Relaxed point defects in Sr2Al2O5 (Ima2)

Each is one defect in a periodic cell, named by the atoms that it adds and removes. Nearby atoms may have rearranged, and its site needn't be the most stable one. Unless it was free, the lattice is the bulk crystal's, which may come from another functional.

One interstitial Ni atom (Al20NiO50Sr20, charge +2), loosely relaxed in r2SCAN:
91
Lattice="-7.4335 2.7735 8.1345 7.4335 2.7735 8.1345 -7.4335 8.3206 -2.7115" pbc="T T T"
O -5.33 8.559 -0.12
O -2.086 2.996 -0.049
Sr -5.753 5.423 0.035
Al -7.306 8.283 -0.02
O -0.021 1.372 1.303
O -7.444 9.678 1.344
O -7.262 6.886 1.377
O -3.72 7.317 1.681
Sr -1.542 2.699 2.636
Sr -9.03 8.238 2.668
O -5.054 4.963 2.82
O -2.395 4.959 2.818
Al -3.723 6.061 2.806
Sr -5.744 8.37 2.77
Sr -1.696 8.369 2.769
Ni -3.723 4.044 3.912
O 0.216 4.151 4.044
O -7.347 6.896 4.045
O -0.091 6.895 4.044
O -7.537 9.749 4.018
O -3.719 6.793 4.358
O -11.153 10.15 4.48
O -5.038 3.231 5.018
O -2.405 3.235 5.015
O 2.134 2.477 5.349
O -9.524 8.075 5.3
Al 0.28 2.767 5.377
Sr -5.8 5.541 5.406
Sr -1.639 5.541 5.405
Al -7.485 8.34 5.415
Al 0.046 8.34 5.414
O -5.374 8.643 5.394
O -2.065 8.643 5.393
Al -3.719 2.23 5.528
Sr 1.707 5.648 5.476
Al -11.153 8.712 5.511
Sr -5.775 11.062 5.489
Sr -1.663 11.064 5.488
Al 3.715 3.186 5.556
Al -3.72 8.04 5.555
O -7.534 4.131 6.711
O 0.096 4.131 6.711
O -7.357 6.948 6.768
O -0.082 6.948 6.768
O -7.596 9.686 6.775
O 0.157 9.686 6.774
O 3.715 3.758 7.197
O -3.719 7.362 7.16
O -11.153 9.241 7.172
O -5.341 5.292 8.014
O -2.098 5.292 8.013
O -9.544 11.333 8.015
Sr -5.782 2.84 8.099
Sr -1.657 2.839 8.098
Al -7.374 5.541 8.092
Al -0.068 5.541 8.092
O 2.084 5.77 8.085
Sr -5.78 8.401 8.085
Sr -1.659 8.402 8.086
O -5.371 10.833 8.091
O -2.065 10.835 8.092
Al -7.57 11.056 8.114
Al -3.72 5.963 8.207
Sr -9.121 8.196 8.17
Al -11.154 10.665 8.175
Al 3.716 5.129 8.298
Al -3.718 11.439 8.298
O 0.015 4.145 9.437
O -7.295 6.921 9.49
O -0.144 6.92 9.489
O -7.609 9.659 9.512
O -7.428 12.45 9.477
O 3.715 4.499 9.93
O -3.719 6.546 9.86
O -3.718 11.875 10.007
O -5.322 8.595 10.749
O -2.114 8.595 10.749
Sr -5.703 5.439 10.789
Sr -1.736 5.441 10.79
Sr 1.537 5.472 10.769
Al -7.182 8.285 10.841
Al -0.253 8.284 10.841
Sr -5.841 11.011 10.8
Al -3.718 7.915 10.953
O -0.221 6.924 12.178
O -7.335 12.522 12.152
O -3.719 7.331 12.601
O -5.349 10.849 13.434
O -2.137 5.248 13.484
Al -0.282 5.541 13.51
Sr -1.71 8.421 13.61

One interstitial Ni atom (Al20NiO50Sr20, charge +4), loosely relaxed in r2SCAN:
91
Lattice="-7.4335 2.7735 8.1345 7.4335 2.7735 8.1345 -7.4335 8.3206 -2.7115" pbc="T T T"
O -2.652 3.585 -0.325
O -5.478 8.629 -0.059
Sr -5.678 5.382 -0.03
Al -7.327 8.121 0.231
O -0.455 1.973 1.04
Ni -1.577 3.367 1.253
O -7.203 6.828 1.467
O -3.744 7.106 1.548
O -7.409 9.703 1.487
O -11.035 9.553 1.646
O -2.387 4.781 2.263
O -5.357 5.146 2.732
Al -7.207 5.468 2.745
Al -3.745 5.791 2.696
Sr -9.078 8.222 2.844
Sr -5.619 8.257 2.828
Sr -1.782 8.37 2.798
Sr -1.835 2.882 3.708
O 0.131 4.192 4.113
O -7.244 6.848 4.106
O -0.18 6.915 4.094
O -7.434 9.688 4.109
O -3.583 6.722 4.187
O -11.048 9.931 4.302
Sr -5.492 5.289 5.314
O 2.249 2.403 5.427
O -5.69 2.742 5.426
O -3.187 3.885 5.385
O -9.371 8.107 5.428
Al -7.306 8.277 5.429
O -5.333 8.563 5.383
Sr -13.13 10.896 5.448
Sr 1.661 5.618 5.503
Al -3.711 7.907 5.51
Al -0.156 8.328 5.477
Al -11.052 8.637 5.477
O -2.087 8.59 5.5
Sr -1.642 11.04 5.485
Al -4.027 2.425 5.568
Al 0.478 2.655 5.561
Al 3.795 3.198 5.589
Sr -1.683 5.634 5.615
Sr -5.715 11.015 5.578
O -7.519 4.128 6.72
O 0.085 4.033 6.754
O -7.172 6.923 6.794
O 0.147 9.71 6.849
O -7.485 9.773 6.844
O -0.073 6.976 6.857
O -11.237 9.538 6.954
O -3.74 7.108 7.051
O 3.767 3.81 7.226
Al -7 5.462 7.784
O -4.746 10.74 7.805
Sr -9.176 8.548 8.035
Sr -1.683 2.817 8.104
O -5.268 5.076 8.089
Sr -5.673 8.534 8.118
O -9.631 11.406 8.073
Al 3.569 5.195 8.241
O -2.014 5.292 8.185
O 1.9 5.622 8.233
Al -11.266 10.751 8.186
O -1.739 10.964 8.194
Al -7.761 11.178 8.161
Al -3.345 11.614 8.2
Al -0.04 5.531 8.251
Al -3.68 5.866 8.256
Sr -1.728 8.386 8.261
O -7.472 7.108 9.528
O -7.581 9.797 9.531
O -7.448 12.427 9.481
O 0.041 4.141 9.558
O -0.121 6.918 9.558
O 4.211 4.789 9.847
O -3.823 6.587 9.841
O -2.348 8.766 10.732
Sr -5.86 5.504 10.804
O -5.458 8.583 10.781
Sr 1.676 5.452 10.907
Sr -1.764 5.576 10.894
Al -7.277 8.434 10.911
Sr -5.771 11.083 10.883
Al -3.834 7.944 10.969
O -0.117 6.924 12.189
O -7.42 12.414 12.282
O -3.745 7.293 12.592
O -5.206 10.707 13.448
Sr -1.653 8.423 13.521
O -2.044 5.289 13.555
Al -0.096 5.477 13.568

One interstitial Ni atom (Al20NiO50Sr20), loosely relaxed in r2SCAN:
91
Lattice="-7.4335 2.7735 8.1345 7.4335 2.7735 8.1345 -7.4335 8.3206 -2.7115" pbc="T T T"
O -2.196 3.13 -0.061
O -5.349 8.562 -0.087
Al -7.385 8.311 0.005
Sr -5.738 5.448 0.091
O -0.074 1.392 1.337
O -7.298 6.904 1.403
O -7.476 9.701 1.352
O -3.729 7.238 1.657
O -1.818 5.439 2.591
Sr -1.604 2.855 2.66
O -4.82 4.873 2.708
Sr -9.085 8.334 2.704
Sr -1.703 8.359 2.747
Al -3.468 5.955 2.79
Sr -5.694 8.301 2.757
Ni -3.69 4.018 4.005
O -7.328 6.895 4.049
O -7.49 9.74 4.019
O 0.192 4.132 4.064
O -0.093 6.94 4.094
O -3.675 6.822 4.287
O -11.147 10.146 4.49
O -2.468 3.222 5.195
O 2.167 2.447 5.334
O -9.503 8.081 5.307
Al 0.301 2.747 5.382
Sr -5.757 5.414 5.37
Sr -1.647 5.508 5.425
Sr 1.68 5.664 5.434
Al -7.415 8.328 5.405
Al -0.039 8.34 5.445
O -5.367 8.629 5.389
Al -3.947 2.325 5.539
O -5.646 2.796 5.485
Al 3.741 3.189 5.542
Al -3.73 7.996 5.547
O -2.1 8.647 5.479
Al -11.138 8.719 5.511
Sr -5.75 11.06 5.494
Sr -1.702 11.08 5.5
O 0.13 4.122 6.721
O -7.563 9.703 6.743
O -7.598 4.175 6.79
O -7.301 6.941 6.752
O -0.096 6.95 6.797
O 0.124 9.685 6.823
O -3.741 7.293 7.142
O 3.702 3.809 7.165
O -11.16 9.246 7.168
Sr -1.656 2.844 8.048
O -5.312 5.215 8.035
O -5.316 10.819 8.043
O -9.568 11.345 7.988
Sr -5.813 2.774 8.118
O -2.076 5.292 8.05
Al -7.327 5.544 8.097
Al -0.011 5.549 8.119
O 2.015 5.763 8.103
Sr -9.079 8.264 8.12
Sr -5.76 8.412 8.112
Sr -1.685 8.394 8.105
O -2.054 10.838 8.142
Al -7.536 11.077 8.105
Al -3.711 5.924 8.222
Al -11.167 10.659 8.184
Al 3.666 5.168 8.284
Al -3.701 11.467 8.306
O -7.251 6.896 9.441
O -7.512 9.74 9.443
O 0.046 4.154 9.455
O -0.148 6.946 9.521
O -7.453 12.43 9.459
O 3.742 4.468 9.875
O -3.72 6.565 9.859
O -3.779 11.957 9.989
Sr -5.728 5.448 10.797
Sr -1.713 5.449 10.839
Sr 1.587 5.486 10.848
Al -7.378 8.331 10.816
O -5.372 8.592 10.773
O -2.154 8.642 10.762
Sr -5.859 11.042 10.849
Al -0.303 8.329 10.852
Al -3.756 7.936 10.955
O -0.181 6.971 12.18
O -7.459 12.461 12.248
O -3.721 7.337 12.594
O -2.099 5.273 13.491
O -5.319 10.832 13.451
Al -0.097 5.51 13.575
Sr -1.701 8.419 13.642

One interstitial Ni atom (Al20NiO50Sr20, charge +1, atomic moments summing to 1 μB), loosely relaxed in r2SCAN:
91
Lattice="-7.4335 2.7735 8.1345 7.4335 2.7735 8.1345 -7.4335 8.3206 -2.7115" pbc="T T T"
O -2.215 3.131 -0.056
O -5.355 8.555 -0.075
Al -7.393 8.304 0.002
Sr -5.755 5.432 0.068
O -0.056 1.389 1.335
O -7.312 6.897 1.399
O -7.49 9.706 1.364
O -3.715 7.327 1.713
Sr -1.547 2.834 2.615
O -4.724 4.827 2.567
O -1.818 5.425 2.616
Sr -9.084 8.311 2.714
Sr -5.722 8.311 2.748
Al -3.444 6.004 2.767
Sr -1.666 8.395 2.752
Ni -3.754 4.002 3.883
O -7.34 6.892 4.046
O -7.504 9.74 4.018
O 0.175 4.12 4.072
O -0.073 6.942 4.088
O -3.72 6.686 4.348
O -11.134 10.132 4.515
O -2.668 3.355 5.164
O 2.173 2.445 5.345
O -9.496 8.077 5.328
Al 0.326 2.747 5.392
O -5.604 2.863 5.444
Sr -5.794 5.462 5.407
Sr -1.618 5.539 5.425
Sr 1.685 5.653 5.439
Al -7.425 8.327 5.41
Al 0 8.337 5.429
O -5.373 8.602 5.36
O -2.113 8.623 5.412
Al -3.738 7.966 5.53
Al -11.132 8.706 5.547
Sr -5.754 11.045 5.497
Sr -1.683 11.069 5.475
Al -3.973 2.275 5.584
Al 3.749 3.186 5.565
O 0.11 4.112 6.717
O -7.557 9.7 6.749
O -7.573 4.18 6.788
O -7.295 6.934 6.758
O -0.096 6.953 6.791
O 0.114 9.679 6.811
O -3.74 7.3 7.142
O 3.701 3.794 7.196
O -11.157 9.24 7.206
O -5.306 5.222 8.027
O -2.073 5.292 8.04
O -5.287 10.821 8.041
O -9.565 11.347 7.998
Sr -5.804 2.781 8.145
Sr -1.652 2.843 8.08
Al -7.287 5.536 8.103
Al -0.032 5.542 8.111
O 1.991 5.739 8.105
Sr -9.068 8.247 8.12
Sr -5.751 8.42 8.114
Sr -1.694 8.4 8.086
O -2.038 10.864 8.124
Al -7.562 11.072 8.108
Al -3.704 5.931 8.222
Al -11.166 10.667 8.206
Al 3.652 5.168 8.305
Al -3.685 11.488 8.303
O -7.245 6.892 9.445
O -7.514 9.738 9.444
O 0.029 4.143 9.452
O -0.165 6.946 9.517
O -7.439 12.434 9.464
O 3.736 4.543 9.936
O -3.719 6.561 9.861
O -3.753 11.968 9.995
Sr -5.715 5.449 10.81
Sr 1.524 5.471 10.801
Al -7.368 8.33 10.819
Al -0.329 8.327 10.849
O -5.377 8.578 10.78
O -2.166 8.643 10.76
Sr -5.851 11.009 10.826
Sr -1.723 5.453 10.85
Al -3.761 7.928 10.961
O -0.163 6.979 12.173
O -7.405 12.473 12.236
O -3.717 7.323 12.6
O -2.075 5.299 13.51
O -5.316 10.832 13.47
Al -0.072 5.53 13.572
Sr -1.709 8.407 13.661

One interstitial Ni atom (Al20NiO50Sr20, charge +3, atomic moments summing to 1 μB), loosely relaxed in r2SCAN:
91
Lattice="-7.4335 2.7735 8.1345 7.4335 2.7735 8.1345 -7.4335 8.3206 -2.7115" pbc="T T T"
O -2.699 3.619 -0.331
Sr -5.675 5.369 -0.058
O -5.476 8.624 -0.073
Al -7.324 8.12 0.23
O -0.426 2.002 1.063
Ni -1.556 3.424 1.237
O -7.194 6.825 1.46
O -3.751 7.114 1.546
O -7.4 9.691 1.477
O -11.04 9.519 1.657
O -2.339 4.83 2.318
O -5.334 5.135 2.718
Al -7.179 5.451 2.74
Al -3.731 5.806 2.707
Sr -9.053 8.229 2.834
Sr -5.632 8.265 2.834
Sr -1.781 8.376 2.783
Sr -1.832 2.83 3.673
O 0.118 4.16 4.132
O -7.236 6.848 4.095
O -0.208 6.91 4.1
O -7.424 9.702 4.099
O -3.595 6.735 4.2
O -11.006 9.951 4.304
O -3.197 3.877 5.316
Sr -5.5 5.274 5.299
O 2.24 2.416 5.423
O -5.685 2.721 5.44
O -9.309 8.132 5.424
Al -7.316 8.274 5.424
O -5.348 8.565 5.394
Sr -13.126 10.868 5.435
Sr 1.656 5.625 5.499
Al -3.73 7.91 5.524
Al -0.238 8.333 5.48
Al -10.996 8.642 5.469
O -2.12 8.62 5.502
Sr -1.632 11.084 5.501
Al -4.017 2.414 5.559
Al 0.463 2.68 5.555
Al 3.788 3.204 5.601
Sr -1.681 5.598 5.605
Sr -5.727 11.021 5.591
O -7.514 4.094 6.727
O 0.088 4.051 6.767
O -7.165 6.887 6.797
O -0.089 6.994 6.824
O 0.139 9.712 6.848
O -11.221 9.548 6.943
O -7.484 9.769 6.852
O -3.737 7.114 7.065
O 3.759 3.809 7.24
Al -6.99 5.418 7.773
O -4.749 10.687 7.822
Sr -9.172 8.559 8.036
Sr -1.651 2.818 8.105
O -5.252 5.052 8.073
Sr -5.7 8.512 8.129
O -9.633 11.416 8.081
O -2.015 5.29 8.182
O 1.887 5.624 8.225
Al -11.265 10.755 8.181
O -1.74 10.976 8.196
Al -7.755 11.182 8.169
Al -3.366 11.595 8.2
Al 3.564 5.207 8.25
Al -0.036 5.534 8.255
Al -3.68 5.862 8.26
Sr -1.723 8.385 8.276
O -0.116 6.926 9.54
O -7.445 7.157 9.54
O -7.589 9.808 9.534
O -7.451 12.426 9.492
O 0.038 4.14 9.567
O -3.83 6.582 9.848
O 4.153 4.767 9.866
O -2.401 8.801 10.712
Sr -5.878 5.509 10.8
O -5.487 8.568 10.81
Sr 1.662 5.441 10.906
Sr -1.738 5.593 10.896
Al -7.314 8.425 10.914
Sr -5.782 11.07 10.893
Al -3.859 7.945 10.977
O -0.101 6.925 12.189
O -7.433 12.396 12.296
O -3.738 7.295 12.599
O -5.104 10.661 13.408
Sr -1.641 8.427 13.526
O -2.05 5.296 13.558
Al -0.093 5.486 13.555
